Relaxed structures: Immm V3B4(001) on R-3m RbYS2(10-14)

12 cells of V3B4(001) on 3 of RbYS2(10-14), with [100] along [20-2-1]; the film is strained by +0.5% and +0.4% in the plane and +0.0% along its normal. The learned potential PET-MAD placed the film on the substrate, for up to three pairs of terminations. DFT then relaxed up to 6 Å on each side of the interface, with the rest of the substrate held and the rest of the film rigid, and the same atoms of each slab alone.

The interface (96 B, 21 Rb, 42 S, 72 V and 21 Y atoms), relaxed in r2SCAN+rVV10:
252
Lattice="0 8.9362 0 -12.1425 0 0 0 0 46.08" pbc="T T F"
S -10.117 0.532 7.11
S -6.069 0.532 7.11
S -2.022 0.532 7.11
Rb -12.137 6.787 7.069
Rb -8.089 6.787 7.069
Rb -4.042 6.787 7.069
Y -8.095 2.256 7.545
Y -4.048 2.256 7.545
Y 0 2.256 7.545
S -10.117 4.167 7.534
S -6.07 4.167 7.534
S -2.022 4.167 7.534
S -8.094 2.355 10.184
S -4.047 2.355 10.184
S 0 2.355 10.184
Y -10.12 4.265 10.293
Y -6.072 4.265 10.293
Y -2.024 4.265 10.293
Rb -10.117 8.656 10.285
Rb -6.069 8.656 10.285
Rb -2.022 8.656 10.285
S -8.095 6.103 10.506
S -4.048 6.103 10.506
S 0 6.103 10.506
S -10.119 4.202 13.073
S -6.071 4.202 13.073
S -2.024 4.202 13.073
Rb -8.095 1.603 13.297
Rb -4.047 1.603 13.297
Rb 0 1.603 13.297
Y -8.095 6.071 13.297
Y -4.047 6.071 13.297
Y 0 6.071 13.297
S -10.119 7.941 13.521
S -6.071 7.941 13.521
S -2.024 7.941 13.521
S -8.095 6.035 16.061
S -4.047 6.035 16.061
S 0 6.035 16.061
Rb -10.119 3.437 16.285
Rb -6.071 3.437 16.285
Rb -2.024 3.437 16.285
Y -10.119 7.905 16.285
Y -6.071 7.905 16.285
Y -2.024 7.905 16.285
S -8.095 0.838 16.508
S -4.047 0.838 16.508
S 0 0.838 16.508
S -10.119 7.868 19.049
S -6.071 7.868 19.049
S -2.024 7.868 19.049
Y -8.095 0.802 19.272
Y -4.047 0.802 19.272
Y 0 0.802 19.272
Rb -8.095 5.27 19.272
Rb -4.047 5.27 19.272
Rb 0 5.27 19.272
S -10.119 2.671 19.496
S -6.071 2.671 19.496
S -2.024 2.671 19.496
S -12.123 0.77 22.034
S -8.115 0.771 22.034
S -4.048 0.755 21.968
Y -10.119 2.658 22.242
Rb -6.067 7.062 22.225
Rb -2.029 7.062 22.225
Y -6.045 2.646 22.273
Y -2.051 2.646 22.273
Rb -10.119 7.044 22.337
S -4.048 4.494 22.432
S -12.134 4.467 22.526
S -8.104 4.467 22.525
Rb -4.049 8.932 24.919
Rb -12.084 0.03 25.048
Rb -8.155 0.031 25.048
S -5.959 2.487 25.053
S -2.137 2.487 25.053
Y -7.838 4.393 25.305
Y -4.048 4.427 25.27
Y -0.259 4.393 25.305
S -5.974 6.43 25.395
S -2.123 6.43 25.395
S -10.12 2.645 25.518
S -10.119 6.155 25.697
V -5.638 2.702 27.547
V -2.46 2.702 27.547
V -11.49 2.71 27.689
V -8.75 2.71 27.689
V -11.499 5.807 27.742
V -8.741 5.807 27.743
V -5.616 5.772 27.654
V -2.482 5.772 27.654
V -5.612 8.587 27.716
V -2.485 8.587 27.716
V -11.595 8.666 27.844
V -8.645 8.666 27.844
B -4.049 4.215 28.093
B -4.049 1.208 28.212
B -7.159 4.231 28.154
B -0.938 4.231 28.154
B -7.128 1.227 28.269
B -0.969 1.227 28.27
B -4.049 7.171 28.339
B -10.12 1.219 28.413
B -10.12 4.239 28.427
B -7.14 7.195 28.375
B -0.958 7.195 28.375
B -10.12 7.248 28.491
B -7.106 2.739 29.148
B -4.049 2.725 29.09
B -0.992 2.739 29.148
B -7.109 5.685 29.2
B -4.049 5.669 29.175
B -0.988 5.685 29.2
B -7.08 8.695 29.247
B -4.049 8.683 29.189
B -1.018 8.695 29.247
B -10.12 2.731 29.293
B -10.12 5.723 29.327
B -10.12 8.712 29.337
V -5.569 4.207 30.042
V -2.528 4.207 30.042
V -5.564 1.249 30.08
V -2.533 1.249 30.08
V -11.645 1.254 30.145
V -8.595 1.254 30.145
V -11.643 4.218 30.117
V -8.597 4.218 30.117
V -5.562 7.182 30.124
V -2.536 7.182 30.124
V -11.647 7.198 30.176
V -8.593 7.198 30.176
B -7.074 2.734 30.933
B -4.049 2.73 30.903
B -1.024 2.734 30.933
B -4.049 5.69 30.938
B -4.049 8.686 30.949
B -10.12 2.731 31.001
B -10.12 5.707 31.019
B -7.075 5.697 30.958
B -1.023 5.697 30.958
B -10.12 8.693 31.03
B -7.07 8.69 30.98
B -1.028 8.69 30.98
B -10.12 1.247 31.931
B -7.073 1.248 31.892
B -4.049 1.246 31.868
B -1.024 1.249 31.892
B -10.12 4.216 31.924
B -7.074 4.213 31.886
B -4.049 4.208 31.864
B -1.024 4.213 31.886
B -10.12 7.196 31.939
B -7.074 7.191 31.905
B -4.049 7.191 31.887
B -1.024 7.191 31.905
V -11.638 2.728 32.562
V -8.602 2.728 32.562
V -5.567 2.728 32.562
V -2.531 2.728 32.562
V -11.638 5.706 32.562
V -8.602 5.706 32.562
V -5.567 5.706 32.562
V -2.531 5.706 32.562
V -11.638 8.685 32.562
V -8.602 8.685 32.562
V -5.567 8.685 32.562
V -2.531 8.685 32.562
V -10.121 1.238 34.204
V -7.085 1.238 34.204
V -4.049 1.238 34.204
V -1.014 1.238 34.204
V -10.121 4.217 34.204
V -7.085 4.217 34.204
V -4.049 4.217 34.204
V -1.014 4.217 34.204
V -10.121 7.196 34.204
V -7.085 7.196 34.204
V -4.049 7.196 34.204
V -1.014 7.196 34.204
B -11.638 2.727 34.871
B -8.603 2.727 34.871
B -5.567 2.727 34.871
B -2.531 2.727 34.871
B -11.638 5.706 34.871
B -8.603 5.706 34.871
B -5.567 5.706 34.871
B -2.531 5.706 34.871
B -11.638 8.684 34.871
B -8.603 8.684 34.871
B -5.567 8.684 34.871
B -2.531 8.684 34.871
B -11.638 1.238 35.802
B -8.603 1.238 35.802
B -5.567 1.238 35.802
B -2.532 1.238 35.802
B -11.638 4.216 35.802
B -8.603 4.216 35.802
B -5.567 4.216 35.802
B -2.532 4.216 35.802
B -11.638 7.195 35.802
B -8.603 7.195 35.802
B -5.567 7.195 35.802
B -2.532 7.195 35.802
V -10.12 2.727 36.633
V -7.084 2.727 36.633
V -4.048 2.727 36.633
V -1.013 2.727 36.633
V -10.12 5.706 36.633
V -7.084 5.706 36.633
V -4.048 5.706 36.633
V -1.013 5.706 36.633
V -10.12 8.685 36.633
V -7.084 8.685 36.633
V -4.048 8.685 36.633
V -1.013 8.685 36.633
B -11.64 1.238 37.531
B -8.604 1.238 37.531
B -5.568 1.238 37.531
B -2.533 1.238 37.531
B -11.64 4.217 37.531
B -8.604 4.217 37.531
B -5.568 4.217 37.531
B -2.533 4.217 37.531
B -11.64 7.196 37.531
B -8.604 7.196 37.531
B -5.568 7.196 37.531
B -2.533 7.196 37.531
B -11.64 2.726 38.501
B -8.604 2.726 38.501
B -5.569 2.726 38.501
B -2.533 2.726 38.501
B -11.64 5.704 38.501
B -8.604 5.704 38.501
B -5.569 5.704 38.501
B -2.533 5.704 38.501
B -11.64 8.683 38.501
B -8.604 8.683 38.501
B -5.569 8.683 38.501
B -2.533 8.683 38.501
V -10.123 1.238 39.01
V -7.087 1.238 39.01
V -4.051 1.238 39.01
V -1.016 1.238 39.01
V -10.123 4.217 39.01
V -7.087 4.217 39.01
V -4.051 4.217 39.01
V -1.016 4.217 39.01
V -10.123 7.196 39.01
V -7.087 7.196 39.01
V -4.051 7.196 39.01
V -1.016 7.196 39.01

The strained slab of Immm V3B4(001) alone (96 B and 72 V atoms), relaxed in r2SCAN+rVV10:
168
Lattice="0 8.9362 0 -12.1425 0 0 0 0 25.6" pbc="T T F"
V -11.639 2.726 7.144
V -8.603 2.726 7.144
V -5.567 2.726 7.144
V -2.532 2.726 7.144
V -11.639 5.705 7.144
V -8.603 5.705 7.144
V -5.567 5.705 7.143
V -2.532 5.705 7.143
V -11.639 8.683 7.144
V -8.603 8.683 7.144
V -5.567 8.683 7.143
V -2.532 8.683 7.143
B -10.121 1.236 7.699
B -7.085 1.236 7.699
B -4.049 1.236 7.699
B -1.014 1.236 7.699
B -10.121 4.215 7.699
B -7.085 4.215 7.699
B -4.049 4.215 7.699
B -1.014 4.215 7.699
B -10.121 7.194 7.699
B -7.085 7.194 7.699
B -4.049 7.194 7.699
B -1.014 7.194 7.699
B -10.121 2.726 8.633
B -7.085 2.726 8.633
B -4.049 2.726 8.633
B -1.014 2.726 8.633
B -10.121 5.705 8.633
B -7.085 5.705 8.633
B -4.049 5.705 8.633
B -1.014 5.705 8.633
B -10.121 8.683 8.633
B -7.085 8.683 8.633
B -4.049 8.683 8.633
B -1.014 8.683 8.633
V -11.638 1.236 9.533
V -8.603 1.236 9.533
V -5.567 1.236 9.533
V -2.531 1.236 9.533
V -11.638 4.215 9.533
V -8.603 4.215 9.533
V -5.567 4.215 9.533
V -2.531 4.215 9.533
V -11.638 7.194 9.533
V -8.603 7.194 9.533
V -5.567 7.194 9.533
V -2.531 7.194 9.533
B -10.12 2.726 10.38
B -7.085 2.726 10.38
B -4.049 2.726 10.38
B -1.014 2.726 10.38
B -10.12 5.705 10.38
B -7.085 5.705 10.38
B -4.049 5.705 10.38
B -1.014 5.705 10.38
B -10.12 8.683 10.38
B -7.085 8.683 10.38
B -4.049 8.683 10.38
B -1.014 8.683 10.38
B -10.12 1.236 11.312
B -7.085 1.236 11.312
B -4.049 1.236 11.312
B -1.014 1.236 11.312
B -10.12 4.215 11.312
B -7.085 4.215 11.312
B -4.049 4.215 11.312
B -1.014 4.215 11.312
B -10.12 7.194 11.312
B -7.085 7.194 11.312
B -4.049 7.194 11.312
B -1.014 7.194 11.312
V -11.638 2.726 11.977
V -8.603 2.726 11.977
V -5.567 2.726 11.977
V -2.531 2.726 11.977
V -11.638 5.705 11.977
V -8.603 5.705 11.977
V -5.567 5.705 11.977
V -2.531 5.705 11.977
V -11.638 8.683 11.977
V -8.603 8.683 11.977
V -5.567 8.683 11.977
V -2.531 8.683 11.977
V -10.121 1.236 13.618
V -7.085 1.236 13.618
V -4.05 1.236 13.618
V -1.014 1.236 13.618
V -10.121 4.215 13.618
V -7.085 4.215 13.618
V -4.05 4.215 13.618
V -1.014 4.215 13.618
V -10.121 7.194 13.618
V -7.085 7.194 13.618
V -4.05 7.194 13.618
V -1.014 7.194 13.618
B -11.639 2.725 14.285
B -8.603 2.725 14.285
B -5.567 2.725 14.285
B -2.532 2.725 14.285
B -11.639 5.704 14.285
B -8.603 5.704 14.285
B -5.567 5.704 14.285
B -2.532 5.704 14.285
B -11.639 8.683 14.285
B -8.603 8.683 14.285
B -5.567 8.683 14.285
B -2.532 8.683 14.285
B -11.639 1.236 15.216
B -8.603 1.236 15.216
B -5.568 1.236 15.216
B -2.532 1.236 15.216
B -11.639 4.215 15.216
B -8.603 4.215 15.216
B -5.568 4.215 15.216
B -2.532 4.215 15.216
B -11.639 7.193 15.216
B -8.603 7.193 15.216
B -5.568 7.193 15.216
B -2.532 7.193 15.216
V -10.12 2.725 16.047
V -7.085 2.725 16.047
V -4.049 2.725 16.047
V -1.013 2.725 16.047
V -10.12 5.704 16.047
V -7.085 5.704 16.047
V -4.049 5.704 16.047
V -1.013 5.704 16.047
V -10.12 8.683 16.047
V -7.085 8.683 16.047
V -4.049 8.683 16.047
V -1.013 8.683 16.047
B -11.64 1.236 16.945
B -8.604 1.236 16.945
B -5.569 1.236 16.945
B -2.533 1.236 16.945
B -11.64 4.215 16.945
B -8.604 4.215 16.945
B -5.569 4.215 16.945
B -2.533 4.215 16.945
B -11.64 7.194 16.945
B -8.604 7.194 16.945
B -5.569 7.194 16.945
B -2.533 7.194 16.945
B -11.64 2.724 17.916
B -8.605 2.724 17.916
B -5.569 2.724 17.916
B -2.534 2.724 17.916
B -11.64 5.702 17.916
B -8.605 5.702 17.916
B -5.569 5.702 17.916
B -2.534 5.702 17.916
B -11.64 8.681 17.916
B -8.605 8.681 17.916
B -5.569 8.681 17.916
B -2.534 8.681 17.916
V -10.123 1.236 18.424
V -7.087 1.236 18.424
V -4.052 1.236 18.424
V -1.016 1.236 18.424
V -10.123 4.215 18.424
V -7.087 4.215 18.424
V -4.052 4.215 18.424
V -1.016 4.215 18.424
V -10.123 7.194 18.424
V -7.087 7.194 18.424
V -4.052 7.194 18.424
V -1.016 7.194 18.424
